Relaxed structures from a DFT study of these cases:
- tetrakis(dimethylamido)hafnium adsorbed on a full inhibitor layer of trichloro(propyl)silane (bound by Si(nPr)Cl3 + H* → SiC3H7Cl2* + HCl; 2.5 per nm²) on amorphous HfO2 with 6.7 OH per nm²
- the reaction Hf(NMe2)4 → HfC8H24N4(H)* (in which the surface's O-H bond parts, with what it took from the surface in brackets; Hf(NMe2)4 = tetrakis(dimethylamido)hafnium) at a full inhibitor layer of trichloro(propyl)silane (bound by Si(nPr)Cl3 + H* → SiC3H7Cl2* + HCl; 2.5 per nm²) on amorphous HfO2 with 6.7 OH per nm²
- the reaction O-H* + Hf(NMe2)4 → O-Hf(NMe2)3* + HNMe2 (Hf(NMe2)4 = tetrakis(dimethylamido)hafnium) at a full inhibitor layer of trichloro(propyl)silane (bound by Si(nPr)Cl3 + H* → SiC3H7Cl2* + HCl; 2.5 per nm²) on amorphous HfO2 with 6.7 OH per nm²
- the reaction O-[C3H7Cl2Si]* + Hf(NMe2)4 → O-Hf(NMe2)3* + [C3H7Cl2Si]NMe2* (Hf(NMe2)4 = tetrakis(dimethylamido)hafnium) at a full inhibitor layer of trichloro(propyl)silane (bound by Si(nPr)Cl3 + H* → SiC3H7Cl2* + HCl; 2.5 per nm²) on amorphous HfO2 with 6.7 OH per nm²
- tetrakis(dimethylamido)hafnium adsorbed on a full inhibitor layer of trichloro(propyl)silane (bound by Si(nPr)Cl3 + H* → SiC3H7Cl2* + HCl; 2.5 per nm²), less one molecule per cell, on amorphous HfO2 with 6.7 OH per nm²
- the reaction Hf(NMe2)4 → HfC8H24N4(H)* (in which the surface's O-H bond parts, with what it took from the surface in brackets; Hf(NMe2)4 = tetrakis(dimethylamido)hafnium) at a full inhibitor layer of trichloro(propyl)silane (bound by Si(nPr)Cl3 + H* → SiC3H7Cl2* + HCl; 2.5 per nm²), less one molecule per cell, on amorphous HfO2 with 6.7 OH per nm²
- the reaction O-[C3H7Cl2Si]* + Hf(NMe2)4 → O-Hf(NMe2)3* + [C3H7Cl2Si]NMe2* (Hf(NMe2)4 = tetrakis(dimethylamido)hafnium) at a full inhibitor layer of trichloro(propyl)silane (bound by Si(nPr)Cl3 + H* → SiC3H7Cl2* + HCl; 2.5 per nm²), less one molecule per cell, on amorphous HfO2 with 6.7 OH per nm²
- the reaction O-H* + Hf(NMe2)4 → O-Hf(NMe2)3* + HNMe2 (Hf(NMe2)4 = tetrakis(dimethylamido)hafnium) at a full inhibitor layer of trichloro(propyl)silane (bound by Si(nPr)Cl3 + H* → SiC3H7Cl2* + HCl; 2.5 per nm²), less one molecule per cell, on amorphous HfO2 with 6.7 OH per nm²

They can include metastable forms and reference structures, such as a clean host or a free molecule. Learned potentials proposed many of the starting structures, and made any amorphous part.

A slab (C17Cl6H56Hf29N4O63Si3), relaxed in r2SCAN+rVV10 with the first 49 atoms held:
178
Lattice="11.0452 0 0 -0.3012 10.8186 0 0 0 35" pbc="T T F"
H 3.936 6.808 6
O 4.147 7.473 6.655
H 0.503 1.544 7.021
H 2.618 3.776 7.005
O 1.034 0.885 7.479
O 1.971 3.436 7.627
H 6.892 8.544 7.691
O 1.544 9.102 7.869
O 9.528 8.735 8.066
Hf 3.057 7.979 8.209
H 4.377 10.627 8.22
O 2.018 6.307 8.3
O 4.565 9.685 8.311
O 6.901 8.257 8.61
Hf -0.088 9.996 8.559
O 10.165 4.413 8.75
Hf 2.333 1.742 8.914
O 4.261 1.958 8.916
Hf 1.026 4.792 8.981
H 6.879 6.044 8.958
O 9.872 0.572 9.287
O 6.962 5.309 9.578
O 7.571 2.533 9.751
Hf 8.725 8.243 9.782
O 1.72 0.124 9.932
Hf 5.617 9.168 10.042
O 1.548 3.061 10.13
Hf 8.717 4.309 10.109
O 3.958 7.954 10.117
Hf 5.618 2.347 10.356
O 9.403 6.454 10.389
O 10.53 9.066 10.431
O 5.564 0.263 10.567
Hf 8.797 1.012 10.78
O 7.66 9.826 10.836
O 0.983 5.385 10.872
O 5.046 4.194 10.951
O 6.887 7.56 10.973
O 9.74 2.813 11.216
Hf 6.206 5.764 11.69
O 1.466 8.172 11.661
Hf 0.733 10.249 11.7
Hf -0.152 6.857 11.828
Hf 0.517 3.438 11.92
O 7.726 4.499 11.956
O 4.279 2.079 12.061
O 6.846 1.814 12.203
Hf 3.387 7.977 12.179
O 5.192 9.052 12.168
O 9.949 0.161 12.269
O 0.977 1.467 12.331
O 4.172 6.111 12.329
Hf 5.151 0.303 12.646
O 10.294 5.04 12.588
O 2.799 10.176 12.561
Hf 4.017 4.011 12.747
Hf 7.382 8.697 12.748
O 9.406 8.096 12.772
O 2.095 3.815 13.177
O 6.759 6.873 13.478
O 6.674 10.452 13.507
Hf 7.475 3.124 13.622
O 5.749 4.221 13.616
O 0.458 9.902 13.724
O 0.388 6.885 13.901
Hf 10.788 1.065 13.989
O -0.07 3.15 14.189
O 3.038 8.106 14.229
O 8.855 1.723 14.268
O 4.394 0.198 14.551
Hf 10.209 5.149 14.567
Hf 10.158 8.584 14.728
O 8.268 4.696 14.776
O 7.972 8.77 14.82
Hf 2.241 10.09 14.752
H 5.753 4.915 14.879
O 3.208 5.138 15.003
Hf 7.924 0.122 15.149
O 1.584 1.206 15.078
O 6.552 1.859 15.096
Hf 1.847 3.328 15.176
O 3.856 2.836 15.434
Hf 7.407 6.708 15.405
Hf 1.96 6.794 15.355
O 9.643 10.517 15.384
O 9.46 6.841 15.599
O 0.786 5.069 15.731
O 5.831 5.361 15.802
O 1.022 8.607 15.842
Hf 4.969 1.306 16.136
O 6.249 10.669 16.703
Hf 4.209 4.644 16.786
O 6.44 7.859 16.758
O 3.122 10.616 16.833
H 6.168 9.707 16.921
O 3.135 6.52 17.068
H 5.737 7.448 17.274
Cl 10.509 2.886 17.426
O 2.297 3.725 17.408
H -0.029 10.679 17.431
O 5.134 2.84 17.576
H 3.252 7.004 17.894
Cl 8.087 5.277 18.027
H 9.66 8.644 18.001
H 1.095 8.527 18.245
Si 1.016 3.935 18.372
H 8.795 10.129 18.437
Si 2.791 10.2 18.359
H 5.537 2.843 18.454
O 5.094 5.444 18.479
C -0.079 10.319 18.461
Cl 0.461 5.915 18.604
C 9.68 9.525 18.654
C 1.155 9.476 18.787
Cl 4.214 8.822 19.014
H 0.203 0.39 19.099
Si 6.445 5.41 19.31
Cl 3.465 1.034 19.534
H 9.593 9.161 19.683
H 7.011 7.674 19.803
H 1.2 9.234 19.857
H 1.025 2.182 20.038
C 1.012 3.274 20.103
H 9.928 3.701 20.233
Cl 6.542 3.612 20.384
H 3.577 5.934 20.519
C 6.77 6.82 20.451
H 6.159 0.48 20.589
H 1.931 3.56 20.627
H 2.381 7.208 20.791
C 10.814 3.746 20.878
H 8.837 6.4 20.939
H 6.331 9.628 20.929
H 5.833 7.073 20.966
H -0.108 4.8 21.14
C 2.987 6.449 21.294
C 6.058 10.574 21.391
C 7.895 6.588 21.467
H 0.365 10.713 21.467
H 2.296 5.706 21.725
H 10.348 1.884 21.883
H 8.372 8.665 21.899
H 7.231 0.125 21.955
H 7.681 5.682 22.042
H 0.001 8.323 21.964
H 2.079 0.713 22.14
C 10.552 2.927 22.133
H 4.531 1.602 22.171
N 3.828 7.042 22.315
N 4.912 10.405 22.25
C 1.034 10.758 22.343
H 5.167 5.4 22.384
C 8.063 7.76 22.426
N 1.658 9.482 22.602
H 9.689 3.317 22.677
H 0.367 2.946 22.807
C 0.651 8.467 22.843
C 4.839 0.834 22.895
H 7.122 7.985 22.938
Hf 3.624 8.991 22.919
C 4.548 6.02 23.049
H 1.107 7.499 23.069
H 0.719 0.271 23.192
H 8.816 7.542 23.186
H 5.664 1.248 23.495
H 3.994 0.685 23.587
H 3.862 5.334 23.571
H -0.004 8.736 23.687
H 5.203 6.47 23.798
N 4.017 8.847 24.91
H 5.702 10.089 25.017
H 2.405 7.52 25.158
C 5.056 9.502 25.672
C 3.166 8.035 25.753
H 5.69 8.77 26.196
H 3.743 7.259 26.28
H 4.643 10.175 26.44
H 2.645 8.631 26.517

A slab (C17Cl6H56Hf29N4O63Si3), relaxed in r2SCAN+rVV10 with the first 49 atoms held:
178
Lattice="11.0452 0 0 -0.3012 10.8186 0 0 0 35" pbc="T T F"
H 3.936 6.808 6
O 4.147 7.473 6.655
H 0.503 1.544 7.021
H 2.618 3.776 7.005
O 1.034 0.885 7.479
O 1.971 3.436 7.627
H 6.892 8.544 7.691
O 1.544 9.102 7.869
O 9.528 8.735 8.066
Hf 3.057 7.979 8.209
H 4.377 10.627 8.22
O 2.018 6.307 8.3
O 4.565 9.685 8.311
O 6.901 8.257 8.61
Hf -0.088 9.996 8.559
O 10.165 4.413 8.75
Hf 2.333 1.742 8.914
O 4.261 1.958 8.916
Hf 1.026 4.792 8.981
H 6.879 6.044 8.958
O 9.872 0.572 9.287
O 6.962 5.309 9.578
O 7.571 2.533 9.751
Hf 8.725 8.243 9.782
O 1.72 0.124 9.932
Hf 5.617 9.168 10.042
O 1.548 3.061 10.13
Hf 8.717 4.309 10.109
O 3.958 7.954 10.117
Hf 5.618 2.347 10.356
O 9.403 6.454 10.389
O 10.53 9.066 10.431
O 5.564 0.263 10.567
Hf 8.797 1.012 10.78
O 7.66 9.826 10.836
O 0.983 5.385 10.872
O 5.046 4.194 10.951
O 6.887 7.56 10.973
O 9.74 2.813 11.216
Hf 6.206 5.764 11.69
O 1.466 8.172 11.661
Hf 0.733 10.249 11.7
Hf -0.152 6.857 11.828
Hf 0.517 3.438 11.92
O 7.726 4.499 11.956
O 4.279 2.079 12.061
O 6.846 1.814 12.203
Hf 3.387 7.977 12.179
O 5.192 9.052 12.168
O 9.952 0.161 12.268
O 0.978 1.469 12.334
O 4.173 6.112 12.33
Hf 5.153 0.303 12.645
O 10.296 5.038 12.593
O 2.798 10.175 12.561
Hf 7.385 8.7 12.745
Hf 4.019 4.011 12.755
O 9.409 8.098 12.77
O 2.093 3.818 13.17
O 6.765 6.874 13.476
O 6.675 10.453 13.504
Hf 7.48 3.128 13.619
O 5.755 4.229 13.618
O 0.462 9.902 13.725
O 0.387 6.885 13.902
Hf 10.791 1.066 13.992
O -0.069 3.149 14.208
O 3.038 8.106 14.228
O 8.859 1.725 14.26
O 4.393 0.19 14.549
Hf 10.205 5.151 14.575
Hf 10.16 8.588 14.727
O 8.268 4.693 14.786
O 7.981 8.778 14.815
Hf 2.242 10.085 14.753
H 5.769 4.907 14.885
O 3.209 5.135 14.986
Hf 7.928 0.126 15.145
O 1.585 1.206 15.087
O 6.558 1.863 15.091
Hf 1.849 3.329 15.17
Hf 1.958 6.789 15.347
O 3.864 2.836 15.406
Hf 7.396 6.722 15.403
O 9.649 10.521 15.383
O 9.454 6.848 15.596
O 0.779 5.066 15.742
O 5.844 5.35 15.813
O 1.029 8.605 15.845
Hf 4.975 1.302 16.126
O 6.339 7.916 16.65
O 6.247 10.665 16.688
Hf 4.212 4.63 16.773
H 6.156 9.69 16.862
O 3.14 10.626 16.85
O 3.131 6.491 17.055
H 5.631 7.512 17.162
O 2.293 3.709 17.375
H 0.078 10.796 17.429
O 5.111 2.823 17.568
Cl 10.476 2.942 17.624
H 3.221 6.966 17.89
H 9.732 8.754 17.856
Cl 8.077 5.607 18.092
H 1.099 8.578 18.251
H 8.852 10.227 18.306
H 5.547 2.833 18.431
Si 1.078 3.95 18.417
Si 2.842 10.177 18.371
C -0.026 10.399 18.442
O 5.065 5.4 18.503
C 9.722 9.609 18.541
Cl 0.521 5.927 18.668
C 1.177 9.525 18.795
Cl 4.177 8.678 18.95
H 0.232 0.446 19.112
Si 6.409 5.396 19.343
H 9.583 9.208 19.549
H 7.057 0.453 19.603
Cl 3.682 0.906 19.625
H 1.186 9.275 19.864
H 1.386 2.226 20.08
C 1.357 3.319 20.132
Cl 6.714 3.518 20.204
H 6.47 7.641 20.233
H 7.439 9.807 20.316
H 2.362 3.629 20.446
C 6.733 10.632 20.501
H 5.732 10.207 20.572
H 8.838 1.707 20.718
C 6.572 6.65 20.689
H 10.352 3.539 20.794
H 8.725 6.717 20.802
C 0.313 3.766 21.162
H 0.354 4.852 21.275
H 5.707 6.528 21.355
C 7.881 6.569 21.484
H 9.471 0.332 21.639
C 8.691 1.113 21.633
N 7.361 0.55 21.699
H 3.671 8.969 21.817
H 7.997 5.562 21.898
H 7.838 8.613 22.238
H 2.448 0.12 22.27
H 0.457 2.013 22.435
H 4.69 2.903 22.354
H 8.879 1.776 22.485
C 0.531 3.1 22.515
C 7.946 7.591 22.612
H 5.198 8.885 22.701
C 4.15 9.207 22.779
H 1.524 3.335 22.907
H 5.572 4.333 22.895
H 8.898 7.528 23.143
N 4.066 10.62 23.092
C 3.006 0.26 23.21
C 5.057 3.425 23.247
H 10.838 3.435 23.247
H 7.148 7.425 23.342
Hf 6.183 0.659 23.376
H 2.978 1.322 23.458
H 3.677 8.585 23.555
H 4.177 3.746 23.827
N 5.929 2.573 24.028
H 2.159 10.534 23.996
H 8.805 10.817 24.205
H 7.035 4.142 24.922
N 6.839 10.494 24.876
H 8.55 9.256 24.997
C 8.268 10.32 25.017
C 6.44 3.255 25.194
H 7.074 2.587 25.779
H 5.624 3.605 25.846
H 5.036 9.928 25.796
H 6.324 8.716 25.907
C 6.114 9.797 25.919
H 8.635 10.735 25.967
H 6.385 10.169 26.918

A slab (C17Cl6H56Hf29N4O63Si3), relaxed in r2SCAN+rVV10 with the first 49 atoms held:
178
Lattice="11.0452 0 0 -0.3012 10.8186 0 0 0 35" pbc="T T F"
H 3.936 6.808 6
O 4.147 7.473 6.655
H 0.503 1.544 7.021
H 2.618 3.776 7.005
O 1.034 0.885 7.479
O 1.971 3.436 7.627
H 6.892 8.544 7.691
O 1.544 9.102 7.869
O 9.528 8.735 8.066
Hf 3.057 7.979 8.209
H 4.377 10.627 8.22
O 2.018 6.307 8.3
O 4.565 9.685 8.311
O 6.901 8.257 8.61
Hf -0.088 9.996 8.559
O 10.165 4.413 8.75
Hf 2.333 1.742 8.914
O 4.261 1.958 8.916
Hf 1.026 4.792 8.981
H 6.879 6.044 8.958
O 9.872 0.572 9.287
O 6.962 5.309 9.578
O 7.571 2.533 9.751
Hf 8.725 8.243 9.782
O 1.72 0.124 9.932
Hf 5.617 9.168 10.042
O 1.548 3.061 10.13
Hf 8.717 4.309 10.109
O 3.958 7.954 10.117
Hf 5.618 2.347 10.356
O 9.403 6.454 10.389
O 10.53 9.066 10.431
O 5.564 0.263 10.567
Hf 8.797 1.012 10.78
O 7.66 9.826 10.836
O 0.983 5.385 10.872
O 5.046 4.194 10.951
O 6.887 7.56 10.973
O 9.74 2.813 11.216
Hf 6.206 5.764 11.69
O 1.466 8.172 11.661
Hf 0.733 10.249 11.7
Hf -0.152 6.857 11.828
Hf 0.517 3.438 11.92
O 7.726 4.499 11.956
O 4.279 2.079 12.061
O 6.846 1.814 12.203
Hf 3.387 7.977 12.179
O 5.192 9.052 12.168
O 9.949 0.162 12.269
O 0.977 1.468 12.332
O 4.172 6.111 12.328
Hf 5.151 0.302 12.646
O 10.295 5.039 12.588
O 2.798 10.176 12.561
Hf 4.017 4.01 12.749
Hf 7.383 8.697 12.747
O 9.406 8.096 12.772
O 2.094 3.816 13.177
O 6.759 6.874 13.477
O 6.674 10.451 13.508
Hf 7.476 3.123 13.622
O 5.75 4.219 13.618
O 0.458 9.903 13.723
O 0.389 6.884 13.9
Hf 10.788 1.065 13.991
O -0.071 3.149 14.194
O 3.039 8.106 14.229
O 8.855 1.721 14.268
O 4.394 0.198 14.55
Hf 10.21 5.148 14.568
Hf 10.158 8.585 14.728
O 8.27 4.694 14.778
O 7.972 8.769 14.819
Hf 2.241 10.09 14.753
H 5.756 4.914 14.875
O 3.208 5.141 14.999
O 1.583 1.206 15.081
O 6.553 1.859 15.096
Hf 7.924 0.121 15.151
Hf 1.848 3.329 15.176
O 3.857 2.837 15.424
Hf 7.409 6.707 15.404
Hf 1.959 6.795 15.353
O 9.644 10.516 15.386
O 9.462 6.841 15.6
O 0.785 5.066 15.732
O 5.835 5.362 15.799
O 1.022 8.608 15.839
Hf 4.968 1.309 16.133
O 6.248 10.67 16.703
Hf 4.212 4.649 16.782
O 6.451 7.855 16.762
O 3.126 10.616 16.833
H 6.168 9.71 16.925
O 3.137 6.524 17.063
H 5.753 7.442 17.284
O 2.305 3.736 17.403
H -0.003 10.696 17.436
Cl 10.527 2.883 17.49
O 5.127 2.842 17.575
H 3.259 7.012 17.886
Cl 8.08 5.254 18.042
H 9.648 8.689 17.996
H 1.096 8.53 18.227
Si 1.04 3.956 18.386
Si 2.806 10.188 18.358
H 5.519 2.842 18.457
O 5.09 5.451 18.478
H 8.816 10.185 18.455
C -0.055 10.334 18.466
Cl 0.458 5.932 18.59
C 9.69 9.561 18.659
C 1.167 9.47 18.782
Cl 4.232 8.809 18.997
H 0.245 0.403 19.106
Si 6.435 5.4 19.317
Cl 3.489 1.008 19.549
H 9.604 9.187 19.685
H 7.005 7.664 19.824
H 1.209 9.215 19.85
H 1.127 2.247 20.098
C 1.145 3.34 20.13
Cl 6.496 3.604 20.396
H 10.087 3.692 20.531
H 3.664 5.937 20.546
C 6.772 6.803 20.466
H 2.12 3.616 20.551
H 6.145 0.436 20.67
H 2.451 7.198 20.797
H 8.848 6.4 20.924
C 0.008 3.86 21.022
H 5.842 7.05 20.997
H 6.283 9.577 21.023
H 0.102 4.943 21.133
C 3.044 6.435 21.308
C 7.909 6.56 21.466
C 6.022 10.531 21.478
H 0.32 10.635 21.464
H 2.344 5.68 21.703
H -0.009 8.218 21.901
H 7.714 5.635 22.019
H 8.368 8.63 21.951
H 7.195 0.069 22.05
H 2.043 0.625 22.131
H 4.493 1.583 22.215
H 10.861 2.13 22.314
N 4.864 10.384 22.324
C 0.997 10.672 22.334
C 0.001 3.203 22.394
N 3.841 7.014 22.373
H 5.222 5.407 22.496
C 8.066 7.708 22.455
N 1.62 9.393 22.58
C 0.617 8.368 22.797
H 0.964 3.338 22.897
C 4.794 0.822 22.951
H 10.269 3.63 23.031
H 1.079 7.403 23.031
H 7.122 7.909 22.97
Hf 3.585 8.954 22.978
C 4.525 5.981 23.126
H 0.692 0.18 23.194
H 8.82 7.479 23.21
H 5.619 1.24 23.548
H 3.812 5.253 23.549
H 3.946 0.686 23.642
H -0.061 8.628 23.624
H 5.093 6.416 23.951
N 3.912 8.841 24.981
H 5.6 10.072 25.123
H 2.263 7.551 25.193
C 3.016 8.057 25.806
C 4.932 9.497 25.767
H 5.545 8.768 26.32
H 3.559 7.279 26.365
H 2.48 8.676 26.542
H 4.499 10.184 26.511

A slab (C9Cl6H32Hf28O63Si3), relaxed in r2SCAN+rVV10 with the first 49 atoms held:
141
Lattice="11.0452 0 0 -0.3012 10.8186 0 0 0 30" pbc="T T F"
H 3.936 6.808 6
O 4.147 7.473 6.655
H 0.503 1.544 7.021
H 2.618 3.776 7.005
O 1.034 0.885 7.479
O 1.971 3.436 7.627
H 6.892 8.544 7.691
O 1.544 9.102 7.87
O 9.528 8.735 8.066
Hf 3.057 7.979 8.209
H 4.377 10.627 8.22
O 2.018 6.307 8.3
O 4.565 9.685 8.312
O 6.901 8.257 8.61
Hf -0.088 9.996 8.559
O 10.165 4.413 8.75
Hf 2.333 1.742 8.914
O 4.261 1.958 8.916
Hf 1.026 4.792 8.981
H 6.879 6.044 8.958
O 9.872 0.572 9.287
O 6.962 5.309 9.578
O 7.571 2.533 9.751
Hf 8.725 8.243 9.782
O 1.72 0.124 9.932
Hf 5.617 9.168 10.042
O 1.548 3.061 10.13
Hf 8.717 4.309 10.109
O 3.958 7.954 10.117
Hf 5.618 2.347 10.356
O 9.403 6.454 10.389
O 10.53 9.066 10.431
O 5.564 0.263 10.567
Hf 8.797 1.012 10.78
O 7.66 9.826 10.836
O 0.983 5.385 10.872
O 5.046 4.194 10.951
O 6.887 7.56 10.973
O 9.74 2.813 11.216
Hf 6.206 5.764 11.69
O 1.466 8.172 11.661
Hf 0.733 10.249 11.7
Hf -0.152 6.857 11.828
Hf 0.517 3.438 11.92
O 7.726 4.499 11.956
O 4.279 2.079 12.061
O 6.846 1.814 12.203
Hf 3.387 7.977 12.179
O 5.192 9.052 12.168
O 9.95 0.16 12.27
O 0.979 1.467 12.331
O 4.172 6.112 12.329
Hf 5.15 0.302 12.647
O 10.294 5.04 12.589
O 2.8 10.177 12.563
Hf 4.018 4.011 12.75
Hf 7.383 8.698 12.747
O 9.407 8.097 12.772
O 2.096 3.818 13.172
O 6.761 6.874 13.477
O 6.673 10.453 13.507
Hf 7.476 3.126 13.619
O 5.753 4.226 13.615
O 0.461 9.902 13.724
O 0.387 6.885 13.9
Hf 10.789 1.065 13.988
O -0.068 3.149 14.187
O 3.04 8.107 14.229
O 8.857 1.725 14.264
O 4.394 0.195 14.556
Hf 10.208 5.148 14.57
Hf 10.157 8.586 14.727
O 8.267 4.695 14.78
O 7.975 8.772 14.818
Hf 2.241 10.089 14.755
H 5.751 4.917 14.877
O 3.205 5.14 14.994
Hf 7.926 0.125 15.147
O 1.588 1.204 15.079
O 6.557 1.863 15.097
Hf 1.848 3.327 15.169
Hf 1.955 6.793 15.348
O 3.863 2.84 15.415
Hf 7.406 6.709 15.403
O 9.646 10.519 15.382
O 9.459 6.842 15.599
O 0.781 5.068 15.736
O 5.826 5.364 15.801
O 1.025 8.608 15.843
Hf 4.972 1.312 16.133
O 6.434 7.865 16.746
O 6.252 10.671 16.699
Hf 4.202 4.646 16.78
H 6.169 9.708 16.91
O 3.143 10.627 16.859
O 3.103 6.499 17.07
H 5.723 7.46 17.257
Cl 10.5 2.868 17.422
O 2.294 3.703 17.38
H 0.05 10.726 17.423
O 5.119 2.842 17.579
H 3.232 6.986 17.893
H 9.738 8.669 17.885
Cl 8.057 5.271 18.022
H 1.132 8.549 18.252
H 8.841 10.131 18.333
Si 1.026 3.885 18.367
Si 2.849 10.178 18.382
C -0.037 10.341 18.442
H 5.505 2.842 18.464
O 5.064 5.447 18.487
C 9.724 9.53 18.564
Cl 0.456 5.846 18.681
C 1.188 9.497 18.797
Cl 4.207 8.716 18.991
H 0.209 0.396 19.1
Si 6.42 5.424 19.31
Cl 3.673 0.921 19.629
H 9.604 9.133 19.576
H 6.762 7.75 19.789
H 1.349 2.089 19.942
H 1.2 9.245 19.864
C 1.148 3.156 20.057
H 10.054 3.019 20.36
Cl 6.513 3.666 20.433
C 6.757 6.857 20.425
H 8.906 6.702 20.51
H 2.029 3.576 20.558
C 10.936 3.358 20.913
H 10.784 4.424 21.1
H 5.904 6.967 21.105
C 8.069 6.776 21.211
H 8.239 8.911 21.548
H 8.088 5.858 21.808
H 0.098 1.534 22.068
C 8.262 7.982 22.122
C -0.02 2.607 22.236
H 9.217 7.934 22.648
H 10.125 2.755 22.836
H 0.837 2.945 22.822
H 7.468 8.039 22.869

A slab (C9Cl6H32Hf28O63Si3), relaxed in r2SCAN+rVV10 with the first 49 atoms held:
141
Lattice="11.0452 0 0 -0.3012 10.8186 0 0 0 30" pbc="T T F"
H 3.936 6.808 6
O 4.147 7.473 6.655
H 0.503 1.544 7.021
H 2.618 3.776 7.005
O 1.034 0.885 7.479
O 1.971 3.436 7.627
H 6.892 8.544 7.691
O 1.544 9.102 7.87
O 9.528 8.735 8.066
Hf 3.057 7.979 8.209
H 4.377 10.627 8.22
O 2.018 6.307 8.3
O 4.565 9.685 8.312
O 6.901 8.257 8.61
Hf -0.088 9.996 8.559
O 10.165 4.413 8.75
Hf 2.333 1.742 8.914
O 4.261 1.958 8.916
Hf 1.026 4.792 8.981
H 6.879 6.044 8.958
O 9.872 0.572 9.287
O 6.962 5.309 9.578
O 7.571 2.533 9.751
Hf 8.725 8.243 9.782
O 1.72 0.124 9.932
Hf 5.617 9.168 10.042
O 1.548 3.061 10.13
Hf 8.717 4.309 10.109
O 3.958 7.954 10.117
Hf 5.618 2.347 10.356
O 9.403 6.454 10.389
O 10.53 9.066 10.431
O 5.564 0.263 10.567
Hf 8.797 1.012 10.78
O 7.66 9.826 10.836
O 0.983 5.385 10.872
O 5.046 4.194 10.951
O 6.887 7.56 10.973
O 9.74 2.813 11.216
Hf 6.206 5.764 11.69
O 1.466 8.172 11.661
Hf 0.733 10.249 11.7
Hf -0.152 6.857 11.828
Hf 0.517 3.438 11.92
O 7.726 4.499 11.956
O 4.279 2.079 12.061
O 6.846 1.814 12.203
Hf 3.387 7.977 12.179
O 5.192 9.052 12.168
O 9.972 0.168 12.237
O 1.01 1.47 12.318
O 4.156 6.111 12.373
Hf 5.174 0.305 12.635
O 10.301 5.073 12.625
O 2.806 10.177 12.554
Hf 4.018 3.954 12.715
O 9.364 8.121 12.742
Hf 7.353 8.688 12.764
O 2.143 3.928 13.305
O 6.731 6.865 13.484
O 6.645 10.453 13.54
Hf 7.472 3.155 13.62
O 5.728 4.233 13.6
O 0.44 9.906 13.713
O 0.339 6.983 13.909
Hf 10.742 1.066 13.954
O -0.064 3.136 14.021
O 8.811 1.7 14.195
O 3.003 8.15 14.24
O 4.337 0.364 14.497
Hf 10.258 5.118 14.614
Hf 10.085 8.589 14.69
Hf 2.239 10.156 14.703
O 8.277 4.706 14.751
O 7.941 8.758 14.823
H 5.73 4.783 15.019
O 1.554 1.176 15.058
O 6.549 1.937 15.119
Hf 7.895 0.153 15.172
Hf 1.732 3.206 15.306
O 9.605 10.527 15.346
O 3.838 3.143 15.433
Hf 7.392 6.643 15.41
Hf 1.868 7.018 15.448
O 1.042 5.137 15.499
O 9.458 6.828 15.605
O 5.855 5.233 15.908
O 0.98 8.738 15.903
Hf 4.915 1.447 16.094
O 3.301 6.216 16.519
O 6.129 10.746 16.659
Cl 10.475 3.015 16.751
O 6.482 7.779 16.793
O 3.096 10.774 16.773
H 6.005 9.813 16.929
Hf 4.287 4.677 17.156
H 0.683 0.43 17.308
O 2.268 3.595 17.346
H 5.889 7.324 17.404
H 9.433 0.277 17.745
O 5.085 2.722 17.73
H 10.646 8.967 17.894
Cl 8.366 5.28 18.148
Si 2.421 10.41 18.206
C 0.916 0.005 18.291
Cl 0.523 5.997 18.433
H 8.409 9.686 18.541
H 5.521 2.59 18.582
O 5.467 5.588 18.556
C 10.594 9.777 18.625
C 9.209 10.425 18.605
Si 1.629 4.266 18.677
Cl 2.9 8.464 18.681
H 0.829 0.84 18.993
O 3.14 4.821 19.168
H 10.135 2.489 19.336
Si 6.761 5.331 19.436
H 9.342 0.217 19.495
H 6.65 8.318 19.646
H -0.26 9.322 19.602
Cl 3.722 0.666 19.681
H 3.284 5.623 19.678
H 8.343 7.92 19.828
H 1.542 2.37 20.14
C 0.95 3.292 20.09
C 10.502 2.998 20.229
Cl 6.696 3.445 20.342
H 9.953 3.942 20.276
C 7.391 7.951 20.365
C 7.033 6.532 20.81
H 1.281 3.877 20.961
H 7.782 9.913 21.214
H 10.726 1.197 21.417
H 6.108 6.537 21.402
C 10.21 2.16 21.467
H 7.81 6.134 21.472
C 7.489 8.914 21.541
H 9.14 1.964 21.567
H 6.528 8.999 22.054
H 8.226 8.567 22.268
H 10.545 2.664 22.377
